Relaxed structures from a DFT study of the aqueous cleavage of the Sn-O bond of Sn(OH)3-OSn(OH)3 (a cluster model of SnO2) by HF2⁻; no further explicit waters

They can include metastable forms and fragments. Learned potentials proposed many of the starting structures.

The reactants' complex (2 F, 7 H, 7 O and 2 Sn atoms, charge -1, singlet), relaxed in B3LYP-D4 in a continuum of water:
18
pbc="F F F"
O 1.212 -2.326 0.03
Sn 0.868 -0.992 -1.393
O -0.996 -1.131 -2.062
O 2.168 -1.419 -2.81
O 1.188 0.838 -0.708
Sn 0.264 1.721 0.806
O 0.541 0.688 2.472
O 1.083 3.481 1.149
O -1.667 1.895 0.384
F -0.84 -1.624 1.785
F -2.39 -0.784 0.319
H 0.537 -2.197 0.735
H -1.606 -1.019 -1.297
H 2.153 -0.76 -3.526
H 0.088 -0.18 2.367
H 1.076 4.04 0.353
H -2.05 0.989 0.328
H -1.63 -1.22 1.067

The products' complex (2 F, 7 H, 7 O and 2 Sn atoms, charge -1, singlet), relaxed in B3LYP-D4 in a continuum of water:
18
pbc="F F F"
O 3.86 0.826 1.698
Sn 2.152 0.448 0.781
O 2.263 1.015 -1.121
O 0.862 1.568 1.779
O 1.722 -1.484 0.898
Sn -1.784 -0.267 -0.762
O -2.981 -0.093 -2.344
O -0.593 -1.862 -0.537
O -1.568 1.25 0.529
F -3.245 -1.115 0.362
F -0.315 0.574 -1.886
H 4.581 0.248 1.395
H 1.371 0.89 -1.522
H -2.245 1.199 1.223
H -3.863 -0.44 -2.135
H -1.076 -2.581 -0.096
H 0.891 -1.657 0.381
H -0.032 1.482 1.356

An intermediate (2 F, 7 H, 7 O and 2 Sn atoms, charge -1, singlet), relaxed in B3LYP-D4 in a continuum of water:
18
pbc="F F F"
O -0.61 0.272 2.417
Sn 0.395 -1.014 1.255
O 2.067 -1.874 1.918
O -0.635 -2.71 1.656
O 0.066 -0.918 -0.694
Sn -0.688 0.51 -1.834
O 1.746 0.813 0.941
O 0.127 0.753 -3.638
O -2.13 1.691 -1.12
F -2.117 -0.711 -2.582
F 0.721 1.884 -1.17
H -1.345 -0.189 2.854
H 2.825 -1.276 1.816
H -1.526 -2.67 1.275
H 1.773 1.418 1.701
H -0.359 0.224 -4.292
H -1.738 2.451 -0.66
H 1.427 1.346 0.159

An intermediate (2 F, 7 H, 7 O and 2 Sn atoms, charge -1, singlet), relaxed in B3LYP-D4 in a continuum of water:
18
pbc="F F F"
O -2.663 0.601 0.728
Sn -1.635 0.409 -0.949
O -1.808 -1.501 -1.488
O -2.432 1.631 -2.292
O 0.231 1.005 -0.866
Sn 1.742 0.268 0.204
O 2.031 1.001 2.038
O 2.804 -1.208 -0.624
O 0.59 -1.209 1.163
F -1.16 -0.622 2.622
F 2.974 1.667 -0.601
H -2.181 0.17 1.475
H -1.196 -1.719 -2.211
H -3.346 1.378 -2.506
H 2.598 1.788 1.999
H 3.495 -0.841 -1.199
H 0.286 -1.914 0.568
H -0.331 -0.902 1.939

An intermediate (2 F, 7 H, 7 O and 2 Sn atoms, charge -1, singlet), relaxed in B3LYP-D4 in a continuum of water:
18
pbc="F F F"
O 3.722 0.029 -0.065
Sn 1.9 -0.434 -0.667
O 1.786 0.072 -2.545
O 1.33 -2.237 -0.112
O 0.52 0.691 0.356
Sn -1.586 0.276 0.825
O -1.372 1.799 2.09
O -0.863 -1.52 1.353
O -2.205 0.551 -1.02
F -3.446 -0.169 1.47
F -0.517 0.896 -2.912
H 3.942 -0.401 0.779
H 0.825 0.416 -2.731
H 0.51 -2.131 0.441
H -2.211 1.979 2.545
H -1.583 -2.149 1.527
H 0.728 1.642 0.375
H -1.48 0.69 -1.708
